Relaxed structures from a DFT study of a recoiling O atom in Al2O3; corundum structure, bonded to 4 Al, 190-atom cell at 0 K, 29° from pointing at a bonded neighbour, on a line that passes 0.8 Å from the O atom 2.6 Å ahead

They can include metastable forms, forms that only their symmetry keeps from distorting, and reference structures, such as a clean host or a free molecule. Many lattices were held, and may come from another functional. Learned potentials proposed many of the starting structures, and made any amorphous part.

A supercell after a recoil (76 Al and 114 O atoms), relaxed in r2SCAN:
190
Lattice="11.8813 -1.3719 -4.3244 -7.1288 -9.6036 -4.3244 -4.7525 10.9755 -4.3244" pbc="T T T"
O -0.65 -1.499 -11.793
O -0.86 1.342 -11.805
Al 0.067 -0.011 -10.967
Al -2.32 1.325 -10.483
Al 2.441 1.348 -10.483
Al 0.089 -2.703 -10.4
O -1.603 -2.918 -9.666
O 3.159 -5.42 -9.642
O 0.993 -4.132 -9.607
O 3.187 -2.894 -9.616
O -3.974 -1.302 -9.629
O 0.809 -1.267 -9.612
O -6.15 -0.043 -9.639
O -1.399 -0.047 -9.64
O 3.358 -0.043 -9.645
O -8.701 1.235 -9.637
O -3.963 1.218 -9.643
O 0.784 1.229 -9.646
O -1.59 2.808 -9.648
O 3.147 2.813 -9.647
O 0.962 4.08 -9.643
O 3.176 5.334 -9.623
Al 0.052 -5.525 -8.803
Al 4.796 -5.529 -8.805
Al -7.072 -1.412 -8.79
Al -2.322 -1.42 -8.798
Al 2.461 -1.406 -8.784
Al -4.693 2.694 -8.804
Al 0.045 2.693 -8.798
Al 4.785 2.675 -8.815
Al 2.434 6.811 -8.786
Al 4.814 -8.268 -8.325
Al -2.315 -4.169 -8.274
Al 2.437 -4.155 -8.317
Al -4.694 -0.05 -8.314
Al 4.828 -0.058 -8.317
Al -9.388 0.007 -8.315
Al 0.062 -0.04 -8.312
Al -2.322 4.063 -8.325
Al 2.395 4.051 -8.343
Al 4.821 8.171 -8.298
O 5.751 5.114 -7.76
O 1.707 -8.383 -7.484
O 6.456 -8.365 -7.487
O -0.669 -6.792 -7.481
O 4.095 -6.784 -7.482
O -3.245 -5.535 -7.466
O 1.52 -5.532 -7.477
O -5.434 -4.274 -7.459
O -0.665 -4.266 -7.475
O 4.1 -4.279 -7.47
O -7.793 -2.676 -7.471
O -3.043 -2.685 -7.472
O 1.715 -2.675 -7.468
O 6.467 -2.699 -7.465
O -5.606 -1.425 -7.469
O -0.857 -1.426 -7.487
O 3.902 -1.419 -7.47
O -3.046 -0.163 -7.476
O 1.709 -0.152 -7.47
O 6.468 -0.176 -7.472
O -7.761 -0.138 -7.478
O -5.415 1.428 -7.477
O -0.681 1.428 -7.48
O 4.079 1.406 -7.478
O -10.167 1.468 -7.482
O -7.98 2.708 -7.476
O -3.229 2.687 -7.482
O 1.485 2.684 -7.483
O 6.262 2.654 -7.495
O -5.403 3.939 -7.512
O -0.682 3.956 -7.48
O -3.043 5.545 -7.494
O 1.684 5.551 -7.477
O 6.994 5.726 -7.466
O -0.862 6.81 -7.481
O 1.681 8.092 -7.47
O 4.086 9.667 -7.475
O -10.241 -1.32 -7.448
O 3.946 3.876 -7.424
O 3.83 6.842 -7.436
Al 7.154 -6.829 -6.693
Al -4.695 5.428 -6.677
Al -2.315 -6.907 -6.636
Al 2.433 -6.905 -6.64
Al -9.443 -2.773 -6.643
Al -4.691 -2.791 -6.612
Al 0.066 -2.786 -6.63
Al 4.823 -2.789 -6.632
Al -7.059 1.335 -6.63
Al -2.32 1.317 -6.635
Al 2.431 1.328 -6.638
Al 7.188 1.31 -6.641
Al 0.046 5.432 -6.637
Al 2.436 9.569 -6.637
Al 4.571 5.404 -6.525
Al -2.309 -9.644 -6.159
Al 0.064 -5.535 -6.157
Al 4.799 -5.531 -6.151
Al 2.44 -1.416 -6.151
Al -4.687 2.684 -6.162
Al 0.053 2.69 -6.159
Al 4.801 2.678 -6.162
Al 9.558 2.703 -6.163
Al -2.314 6.815 -6.164
Al -4.694 -5.531 -6.145
Al -7.062 -1.414 -6.148
Al -2.321 -1.424 -6.149
Al 7.198 -1.428 -6.15
Al -7.05 6.795 -6.139
Al 2.376 6.857 -6.15
O -6.159 5.326 -5.449
O -3.969 6.7 -5.356
O -6.339 -8.156 -5.32
O -1.585 -8.167 -5.322
O -3.772 -6.903 -5.318
O 0.981 -6.91 -5.324
O -6.339 -5.632 -5.304
O -1.583 -5.64 -5.321
O 3.161 -5.644 -5.321
O -3.961 -4.059 -5.309
O 0.793 -4.051 -5.32
O 5.547 -4.059 -5.319
O -6.153 -2.8 -5.304
O -1.395 -2.79 -5.316
O 3.358 -2.793 -5.315
O 8.118 -2.797 -5.302
O -3.961 -1.545 -5.308
O 0.79 -1.526 -5.315
O 5.546 -1.531 -5.312
O 10.303 -1.525 -5.312
O -6.332 0.053 -5.304
O -1.586 0.055 -5.315
O 3.166 0.06 -5.311
O 7.921 0.062 -5.314
O -3.774 1.312 -5.313
O 0.972 1.323 -5.316
O 5.73 1.321 -5.317
O 10.481 1.334 -5.316
O -6.335 2.569 -5.319
O -1.587 2.579 -5.314
O 3.152 2.577 -5.298
O 7.909 2.598 -5.323
O -3.945 4.161 -5.329
O 0.777 4.175 -5.313
O 5.501 4.174 -5.294
O -1.401 5.441 -5.318
O 3.276 5.464 -5.265
O 0.765 6.71 -5.308
O -6.302 8.296 -5.298
O -1.579 8.306 -5.327
O -3.739 9.605 -5.336
Al -4.691 -8.257 -4.474
Al -2.312 -4.16 -4.465
Al 2.435 -4.165 -4.477
Al -4.684 -0.075 -4.468
Al 0.061 -0.047 -4.477
Al 4.814 -0.046 -4.474
Al 9.568 -0.047 -4.475
Al -2.303 4.061 -4.474
Al 2.407 4.052 -4.45
Al -4.597 8.263 -4.531
Al -4.691 5.374 -4.051
Al -2.313 -6.902 -3.995
Al 0.063 -2.788 -3.996
Al 4.802 -2.786 -3.994
Al -2.32 1.317 -3.994
Al 2.439 1.323 -3.997
Al 7.189 1.331 -4
Al 0.056 5.448 -3.988
Al -4.722 -2.865 -3.937
O -3.051 -5.418 -3.172
O -0.851 -4.16 -3.167
O 1.711 -2.894 -3.157
O 4.084 -1.302 -3.156
O 1.521 -0.039 -3.158
O 6.274 -0.041 -3.155
O -0.671 1.218 -3.153
O 4.086 1.218 -3.153
O -3.044 2.797 -3.152
O -0.853 4.068 -3.153
O -3.033 5.315 -3.163
O -3.034 -2.907 -3.135
O -0.662 -1.308 -3.15
O -3.227 -0.057 -3.146
O 1.702 2.804 -3.147
Al -2.307 -1.425 -2.3
Al 2.445 -1.409 -2.32
Al 0.055 2.701 -2.314
Al 0.059 -0.024 -1.844

A supercell after a recoil (76 Al and 114 O atoms), relaxed in r2SCAN:
190
Lattice="11.8813 -1.3719 -4.3244 -7.1288 -9.6036 -4.3244 -4.7525 10.9755 -4.3244" pbc="T T T"
O -0.842 1.334 -11.79
Al 0.04 -0.085 -10.968
Al 2.642 3.867 -10.808
Al 2.431 1.236 -10.467
Al -2.31 1.319 -10.489
Al 0.116 -2.835 -10.384
O 3.15 -5.439 -9.652
O -1.39 -0.059 -9.655
O -3.958 1.216 -9.657
O -1.559 2.815 -9.664
O 1.04 4.092 -9.687
O 3.204 5.307 -9.66
O 3.382 -8.222 -9.615
O -1.607 -2.896 -9.65
O 3.265 -2.893 -9.598
O -3.969 -1.306 -9.648
O 0.806 -1.314 -9.624
O -6.154 -0.053 -9.646
O 3.36 -0.092 -9.629
O -8.719 1.202 -9.635
O 0.791 1.2 -9.635
O 3.166 2.701 -9.565
O 1.203 -4.022 -9.444
Al -0.012 -5.374 -9.128
Al 4.713 -5.535 -8.909
Al 2.456 -1.451 -8.771
Al -7.074 -1.42 -8.806
Al -2.317 -1.43 -8.819
Al 4.851 2.62 -8.786
Al -4.694 2.691 -8.819
Al 0.068 2.679 -8.797
Al 2.455 6.828 -8.796
O 5.849 5.551 -8.411
Al 4.802 8.239 -8.37
Al 4.854 -8.282 -8.293
Al -2.353 -4.196 -8.341
Al -9.462 -0.077 -8.314
Al -4.682 -0.05 -8.337
Al 0.072 -0.058 -8.317
Al 4.805 -0.072 -8.313
Al -2.339 4.064 -8.3
Al 2.479 -4.172 -8.211
Al 2.449 4.062 -8.236
Al 7.14 4.186 -8.149
O 1.725 -8.371 -7.493
O -5.45 -4.272 -7.461
O -0.652 -4.266 -7.533
O 4.222 -4.339 -7.46
O -7.782 -2.684 -7.454
O -3.038 -2.687 -7.482
O 6.479 -2.679 -7.501
O -10.405 -1.452 -7.463
O -5.61 -1.43 -7.481
O -0.842 -1.431 -7.479
O 3.92 -1.437 -7.455
O -7.801 -0.167 -7.48
O -3.026 -0.157 -7.509
O 1.714 -0.169 -7.472
O 6.458 -0.158 -7.475
O -10.185 1.413 -7.473
O -5.411 1.407 -7.485
O -0.665 1.432 -7.49
O 4.076 1.395 -7.456
O -7.987 2.677 -7.464
O -3.218 2.677 -7.494
O 1.505 2.691 -7.478
O 6.249 2.67 -7.491
O -5.394 3.911 -7.531
O 4.073 3.92 -7.45
O -0.66 3.963 -7.498
O -3.058 5.549 -7.463
O 1.7 5.547 -7.487
O -0.859 6.809 -7.479
O 3.864 6.851 -7.497
O 6.442 8.021 -7.487
O 1.686 8.073 -7.489
O 4.084 9.687 -7.485
O 6.487 -8.393 -7.44
O -0.666 -6.831 -7.417
O 4.216 -6.739 -7.447
O -3.288 -5.517 -7.412
O 1.599 -5.537 -7.413
O 1.763 -2.674 -7.406
Al 4.943 5.446 -6.785
Al -4.678 -2.808 -6.713
Al -2.312 1.322 -6.653
Al 2.433 9.556 -6.652
Al -2.312 -6.901 -6.639
Al 2.419 -6.92 -6.617
Al -9.424 -2.773 -6.593
Al 0.065 -2.817 -6.628
Al 4.859 -2.791 -6.628
Al -7.05 1.308 -6.642
Al 2.421 1.301 -6.624
Al 7.177 1.341 -6.636
Al -4.712 5.384 -6.61
Al 0.056 5.444 -6.627
O 6.774 5.031 -6.542
Al -2.319 -9.65 -6.156
Al 0.059 -5.554 -6.238
Al -7.042 -1.41 -6.16
Al -2.28 -1.416 -6.186
Al -4.691 2.704 -6.173
Al 0.055 2.697 -6.15
Al 9.554 2.698 -6.184
Al 2.454 6.799 -6.155
Al -4.672 -5.534 -6.135
Al 2.446 -1.435 -6.129
Al 7.191 -1.38 -6.147
Al 4.76 2.671 -6.122
Al -2.338 6.802 -6.14
Al 4.706 -5.558 -6.012
Al -6.866 6.841 -5.781
O -6.228 5.168 -5.539
O 5.596 -4.112 -5.374
O -3.955 -1.432 -5.397
O -1.601 -8.19 -5.308
O -6.332 -8.145 -5.301
O -3.781 -6.934 -5.322
O 0.992 -6.922 -5.315
O -1.586 -5.631 -5.305
O 3.13 -5.647 -5.26
O 0.766 -4.063 -5.307
O -3.993 -4.014 -5.277
O -6.118 -2.813 -5.255
O -1.412 -2.799 -5.305
O 3.382 -2.831 -5.308
O 8.073 -2.75 -5.328
O 0.793 -1.536 -5.308
O 5.542 -1.547 -5.314
O 10.285 -1.421 -5.326
O -6.318 0.049 -5.32
O 3.161 0.043 -5.3
O -1.583 0.076 -5.336
O 7.919 0.103 -5.321
O 0.962 1.313 -5.32
O 5.726 1.306 -5.319
O -3.757 1.354 -5.333
O -6.332 2.515 -5.312
O -1.583 2.605 -5.319
O 3.107 2.557 -5.306
O 7.901 2.635 -5.334
O -3.955 4.16 -5.331
O 0.783 4.177 -5.318
O -1.392 5.441 -5.317
O 3.313 5.446 -5.298
O -3.964 6.697 -5.304
O 0.785 6.705 -5.319
O -1.602 8.284 -5.305
O -3.781 9.574 -5.321
O -6.283 -5.597 -5.233
O 5.335 4.015 -5.103
Al -4.76 8.222 -4.551
Al -4.674 -8.293 -4.474
Al 0.06 -0.053 -4.484
Al -4.684 0.042 -4.493
Al 4.813 -0.046 -4.466
Al 9.565 0.006 -4.476
Al -2.347 4.091 -4.486
Al 2.427 4.068 -4.466
Al -2.327 -4.177 -4.37
Al 2.391 -4.155 -4.441
Al -4.561 -2.577 -4.168
Al -2.304 -6.919 -4.015
Al 0.03 -2.792 -3.987
Al 4.796 -2.784 -3.974
Al 2.426 1.328 -3.982
Al -2.297 1.361 -4.014
Al 7.172 1.38 -3.987
Al 0.049 5.437 -3.998
O -3.121 -5.462 -3.232
O -3.106 -2.846 -3.207
O -0.675 -1.261 -3.202
O -3.246 0 -3.186
O 6.269 -0.05 -3.162
O -0.669 1.239 -3.157
O 4.077 1.214 -3.155
O -2.992 5.336 -3.159
O -0.882 -4.144 -3.078
O 1.693 -2.896 -3.147
O 4.072 -1.312 -3.148
O 1.513 -0.036 -3.143
O -3.043 2.814 -3.149
O 1.689 2.811 -3.137
O -0.838 4.07 -3.138
Al -2.349 -1.369 -2.4
Al 2.424 -1.411 -2.306
Al 0.058 2.698 -2.312
Al 0.042 -0.023 -1.838
O -1.594 -2.407 -1.169
